Relaxed structures: P63/mmc MoS2(0001) on P42/mnm FeF2(101)

6 cells of MoS2(0001) on 2 of FeF2(101), with [1-100] along [10-1]; the film is strained by +3.5% and −3.0% in the plane and +0.5% along its normal. The learned potential PET-MAD placed the film on the substrate, for up to three pairs of terminations. DFT then relaxed up to 6 Å on each side of the interface, with the rest of the substrate held and the rest of the film rigid, and the same atoms of each slab alone.

The interface (72 F, 36 Fe, 24 Mo and 48 S atoms), relaxed in r2SCAN+rVV10:
180
Lattice="0 5.6939 0 -9.2365 0 0 0 0 60.48" pbc="T T F"
F -7.873 2.624 6.777
F -3.255 2.624 6.777
F -8.298 5.47 6.778
F -3.68 5.47 6.778
Fe -7.082 1.055 7.572
Fe -2.464 1.055 7.572
Fe -9.089 3.9 7.574
Fe -4.471 3.9 7.574
F -5.548 2.197 8.258
F -0.93 2.197 8.258
F -5.999 5.049 8.258
F -1.381 5.049 8.258
F -7.843 0.871 9.416
F -3.225 0.871 9.416
F -8.321 3.713 9.414
F -3.703 3.713 9.414
Fe -4.66 2.07 10.119
Fe -0.042 2.07 10.119
Fe -6.889 4.917 10.117
Fe -2.271 4.917 10.117
F -5.528 0.433 10.925
F -0.91 0.433 10.925
F -6.02 3.282 10.924
F -1.402 3.282 10.924
F -8.319 2.019 11.933
F -3.7 2.019 11.933
F -7.845 4.866 11.933
F -3.227 4.866 11.933
Fe -4.618 0.301 12.747
Fe 0 0.301 12.747
Fe -6.927 3.148 12.747
Fe -2.309 3.148 12.747
F -6.01 1.429 13.561
F -1.391 1.429 13.561
F -5.536 4.276 13.561
F -0.918 4.276 13.561
F -8.319 0.071 14.634
F -3.7 0.071 14.634
F -7.845 2.918 14.634
F -3.227 2.918 14.634
Fe -6.927 1.2 15.448
Fe -2.309 1.2 15.448
Fe -4.618 4.047 15.448
Fe 0 4.047 15.448
F -5.536 2.328 16.262
F -0.918 2.328 16.262
F -6.01 5.175 16.262
F -1.391 5.175 16.262
F -7.845 0.97 17.336
F -3.227 0.97 17.336
F -8.319 3.817 17.336
F -3.7 3.817 17.336
Fe -4.618 2.099 18.15
Fe 0 2.099 18.15
Fe -6.927 4.946 18.15
Fe -2.309 4.946 18.15
F -5.536 0.38 18.963
F -0.918 0.38 18.963
F -6.01 3.227 18.963
F -1.391 3.227 18.963
F -8.319 1.869 20.037
F -3.7 1.869 20.037
F -7.845 4.716 20.037
F -3.227 4.716 20.037
Fe -4.618 0.15 20.851
Fe 0 0.15 20.851
Fe -6.927 2.997 20.851
Fe -2.309 2.997 20.851
F -6.01 1.279 21.665
F -1.391 1.279 21.665
F -5.536 4.126 21.665
F -0.918 4.126 21.665
F -7.845 2.768 22.738
F -3.227 2.768 22.738
F -8.319 5.615 22.738
F -3.7 5.615 22.738
Fe -6.927 1.049 23.552
Fe -2.309 1.049 23.552
Fe -4.618 3.896 23.552
Fe 0 3.896 23.552
F -5.536 2.178 24.366
F -0.918 2.178 24.366
F -6.01 5.025 24.366
F -1.391 5.025 24.366
F -7.84 0.954 25.441
F -3.228 0.95 25.435
F -8.317 3.797 25.434
F -3.702 3.799 25.439
Fe -9.218 2.108 26.259
Fe -4.604 2.106 26.256
Fe -6.94 4.953 26.256
Fe -2.326 4.955 26.259
F -5.502 0.386 26.995
F -0.895 0.403 26.992
F -6.044 3.232 26.994
F -1.411 3.25 26.992
F -3.675 1.989 28.141
F -7.869 4.833 28.141
F -8.332 1.966 28.184
F -3.208 4.815 28.186
Fe -4.654 0.245 28.917
Fe -0.089 0.206 28.929
Fe -6.887 3.09 28.916
Fe -2.217 3.055 28.931
F -1.463 1.348 29.584
F -5.946 1.47 29.585
F -0.842 4.195 29.587
F -5.595 4.316 29.58
S -3.5 0.207 32.031
S -8.077 3.054 32.032
S -6.565 0.198 32.08
S -0.373 0.209 32.055
S -5.014 3.046 32.081
S -1.967 3.056 32.053
Mo -6.558 2.083 33.616
Mo -3.483 2.082 33.614
Mo -0.398 2.094 33.583
Mo -8.095 4.929 33.615
Mo -5.02 4.93 33.615
Mo -1.943 4.941 33.583
S -0.408 0.217 35.143
S -1.934 3.065 35.143
S -6.56 0.203 35.172
S -3.472 0.202 35.154
S -8.106 3.048 35.155
S -5.018 3.05 35.171
S -6.559 2.063 38.26
S -3.481 2.063 38.26
S -0.402 2.063 38.26
S -8.099 4.91 38.26
S -5.02 4.91 38.26
S -1.941 4.91 38.26
Mo -6.56 0.181 39.813
Mo -3.481 0.181 39.813
Mo -0.402 0.181 39.813
Mo -8.099 3.028 39.813
Mo -5.02 3.028 39.813
Mo -1.941 3.028 39.813
S -6.559 2.062 41.368
S -3.481 2.062 41.368
S -0.402 2.062 41.368
S -8.099 4.909 41.368
S -5.02 4.909 41.368
S -1.941 4.909 41.368
S -6.56 0.18 44.49
S -3.481 0.18 44.49
S -0.403 0.18 44.49
S -8.1 3.027 44.49
S -5.021 3.027 44.49
S -1.942 3.027 44.49
Mo -6.56 2.062 46.044
Mo -3.482 2.062 46.044
Mo -0.403 2.062 46.044
Mo -8.1 4.909 46.044
Mo -5.021 4.909 46.044
Mo -1.942 4.909 46.044
S -6.56 0.179 47.599
S -3.481 0.179 47.599
S -0.402 0.179 47.599
S -8.099 3.026 47.599
S -5.02 3.026 47.599
S -1.942 3.026 47.599
S -6.568 2.06 50.656
S -3.49 2.06 50.656
S -0.411 2.06 50.656
S -8.108 4.907 50.656
S -5.029 4.907 50.656
S -1.95 4.907 50.656
Mo -6.568 0.178 52.21
Mo -3.49 0.178 52.21
Mo -0.411 0.178 52.21
Mo -8.108 3.025 52.21
Mo -5.029 3.025 52.21
Mo -1.95 3.025 52.21
S -6.567 2.061 53.764
S -3.489 2.061 53.764
S -0.41 2.061 53.764
S -8.107 4.908 53.764
S -5.028 4.908 53.764
S -1.949 4.908 53.764

The strained slab of P63/mmc MoS2(0001) alone (24 Mo and 48 S atoms), relaxed in r2SCAN+rVV10:
72
Lattice="0 5.6939 0 -9.2365 0 0 0 0 35.84" pbc="T T F"
S -6.562 0.23 7.07
S -3.483 0.231 7.07
S -0.405 0.23 7.07
S -8.102 3.077 7.07
S -5.023 3.078 7.07
S -1.944 3.078 7.07
Mo -6.562 2.112 8.621
Mo -3.483 2.112 8.621
Mo -0.405 2.111 8.621
Mo -8.102 4.958 8.621
Mo -5.023 4.959 8.621
Mo -1.944 4.958 8.621
S -6.562 0.231 10.172
S -3.483 0.231 10.172
S -0.405 0.231 10.173
S -8.102 3.078 10.172
S -5.023 3.078 10.172
S -1.944 3.078 10.172
S -6.564 2.106 13.251
S -3.485 2.106 13.251
S -0.406 2.106 13.251
S -8.104 4.953 13.251
S -5.025 4.953 13.251
S -1.946 4.953 13.251
Mo -6.564 0.224 14.805
Mo -3.485 0.224 14.805
Mo -0.406 0.224 14.805
Mo -8.104 3.071 14.805
Mo -5.025 3.071 14.805
Mo -1.946 3.071 14.805
S -6.564 2.106 16.359
S -3.485 2.106 16.359
S -0.406 2.106 16.359
S -8.103 4.953 16.359
S -5.024 4.953 16.359
S -1.946 4.953 16.359
S -6.565 0.223 19.481
S -3.486 0.223 19.481
S -0.407 0.223 19.481
S -8.104 3.07 19.481
S -5.025 3.07 19.481
S -1.946 3.07 19.481
Mo -6.565 2.105 21.035
Mo -3.486 2.105 21.035
Mo -0.407 2.105 21.035
Mo -8.104 4.952 21.035
Mo -5.025 4.952 21.035
Mo -1.947 4.952 21.035
S -6.564 0.222 22.59
S -3.485 0.222 22.59
S -0.407 0.222 22.59
S -8.104 3.069 22.59
S -5.025 3.069 22.59
S -1.946 3.069 22.59
S -6.573 2.104 25.647
S -3.494 2.104 25.647
S -0.415 2.104 25.647
S -8.112 4.951 25.647
S -5.033 4.951 25.647
S -1.955 4.951 25.647
Mo -6.573 0.222 27.201
Mo -3.494 0.222 27.201
Mo -0.415 0.222 27.201
Mo -8.112 3.069 27.201
Mo -5.033 3.069 27.201
Mo -1.954 3.069 27.201
S -6.572 2.105 28.755
S -3.493 2.105 28.755
S -0.414 2.105 28.755
S -8.111 4.952 28.755
S -5.032 4.952 28.755
S -1.954 4.952 28.755
